Relaxed surfaces of Ni3Fe (Pm-3m)

Miller indices refer to the conventional cell with roughly a = 3.5 Å. A slab's termination, or an adsorbate's site, needn't be the most stable one. Unless it was free, the lattice is the bulk crystal's, which may come from another functional.

A (111) slab (6 Fe and 18 Ni atoms, net moment 31.2 μB), relaxed in r2SCAN:
24
Lattice="4.9699 0 0 2.4849 4.304 0 0 0 24.2847" pbc="T T F"
Fe 0 0 7.1
Ni 3.736 2.157 7.118
Ni 6.204 2.157 7.118
Ni 4.97 4.294 7.118
Ni 1.242 0.717 9.109
Ni 3.728 0.717 9.109
Ni 2.485 2.87 9.109
Fe 4.97 2.869 9.067
Fe 2.485 1.435 11.137
Ni 4.97 1.436 11.128
Ni 3.729 3.586 11.128
Ni 6.211 3.586 11.128
Fe 0 0 13.148
Ni 3.729 2.153 13.156
Ni 6.211 2.153 13.156
Ni 4.97 4.302 13.156
Ni 1.243 0.718 15.176
Ni 3.727 0.718 15.176
Ni 2.485 2.869 15.176
Fe 4.97 2.869 15.218
Fe 2.485 1.435 17.185
Ni 4.97 1.444 17.167
Ni 3.736 3.582 17.167
Ni 6.204 3.582 17.167

A (100) slab (3 Fe and 9 Ni atoms, net moment 16 μB), relaxed in r2SCAN with the first 4 atoms held:
12
Lattice="3.5142 0 0 0 3.5142 0 0 0 22.9255" pbc="T T F"
Ni 1.757 0 10.584
Ni 0 1.757 10.584
Fe 0 0 12.341
Ni 1.757 1.757 12.341
Ni 1.757 0 7.143
Ni 0 1.757 7.143
Fe 0 0 8.788
Ni 1.757 1.757 8.831
Ni 1.757 0 14.103
Ni 0 1.757 14.103
Ni 1.757 1.757 15.771
Fe 0 0 15.883

A (221) slab (18 Fe and 54 Ni atoms, net moment 96.4 μB), relaxed in r2SCAN:
72
Lattice="4.9699 0 0 0 14.9096 0 0 0 24.6826" pbc="T T F"
Ni 1.247 1.209 7.204
Ni 3.723 1.209 7.204
Fe 0 6.583 7.746
Ni 0 14.082 7.735
Fe 2.485 14.094 7.72
Ni 2.485 6.565 7.768
Ni 1.246 4.543 8.264
Ni 3.724 4.543 8.264
Ni 1.23 12.039 8.289
Ni 3.74 12.039 8.289
Ni 0 2.502 8.847
Fe 2.485 2.5 8.806
Fe 0 9.956 8.812
Ni 2.485 9.956 8.842
Ni 1.238 7.899 9.352
Ni 3.732 7.899 9.352
Ni 1.247 0.43 9.455
Ni 3.723 0.43 9.455
Ni 0 5.798 9.987
Fe 2.485 5.784 9.974
Fe 0 13.253 9.997
Ni 2.485 13.259 10.027
Ni 1.242 3.719 10.603
Ni 3.727 3.719 10.603
Ni 1.241 11.178 10.577
Ni 3.729 11.178 10.577
Ni 0 9.106 11.137
Fe 2.485 9.105 11.133
Fe 0 1.666 11.193
Ni 2.485 1.662 11.201
Ni 1.241 7.037 11.735
Ni 3.729 7.037 11.735
Ni 1.241 14.502 11.779
Ni 3.729 14.502 11.779
Fe 0 4.97 12.341
Ni 2.485 4.97 12.341
Ni 0 12.425 12.341
Fe 2.485 12.425 12.341
Ni 1.241 2.903 12.948
Ni 3.729 2.903 12.948
Ni 1.241 10.347 12.904
Ni 3.729 10.347 12.904
Ni 0 0.834 13.546
Fe 2.485 0.834 13.549
Fe 0 8.273 13.49
Ni 2.485 8.277 13.482
Ni 1.242 6.22 14.079
Ni 3.727 6.22 14.079
Ni 1.241 13.671 14.106
Ni 3.729 13.671 14.106
Ni 0 4.141 14.695
Fe 2.485 4.156 14.709
Fe 0 11.596 14.685
Ni 2.485 11.59 14.655
Ni 1.247 9.51 15.227
Ni 3.723 9.51 15.227
Ni 1.238 2.041 15.331
Ni 3.732 2.041 15.331
Ni 0 7.437 15.835
Ni 2.485 14.894 15.84
Fe 2.485 7.439 15.876
Fe 0 14.893 15.87
Ni 1.246 5.397 16.419
Ni 3.724 5.397 16.419
Ni 1.23 12.811 16.393
Ni 3.74 12.811 16.393
Fe 0 3.357 16.936
Ni 2.485 3.374 16.915
Ni 0 10.767 16.947
Fe 2.485 10.756 16.963
Ni 1.247 8.73 17.479
Ni 3.723 8.73 17.479

A (110) slab (5 Fe and 15 Ni atoms, net moment 26.9 μB), relaxed in r2SCAN with the first 8 atoms held:
20
Lattice="3.5142 0 0 0 4.9699 0 0 0 25.3222" pbc="T T F"
Ni 1.757 1.242 10.797
Ni 1.757 3.727 10.797
Fe 0 0 12.04
Ni 0 2.485 12.04
Ni 1.757 1.242 13.282
Ni 1.757 3.727 13.282
Ni 0 0 14.525
Fe 0 2.485 14.525
Fe 0 0 7.169
Ni 0 2.485 7.192
Ni 1.757 1.235 8.264
Ni 1.757 3.734 8.264
Ni 0 0 9.548
Fe 0 2.485 9.559
Ni 1.757 1.241 15.753
Ni 1.757 3.729 15.753
Ni 0 2.485 17.007
Fe 0 0 17.058
Ni 1.757 1.236 18.149
Ni 1.757 3.734 18.149
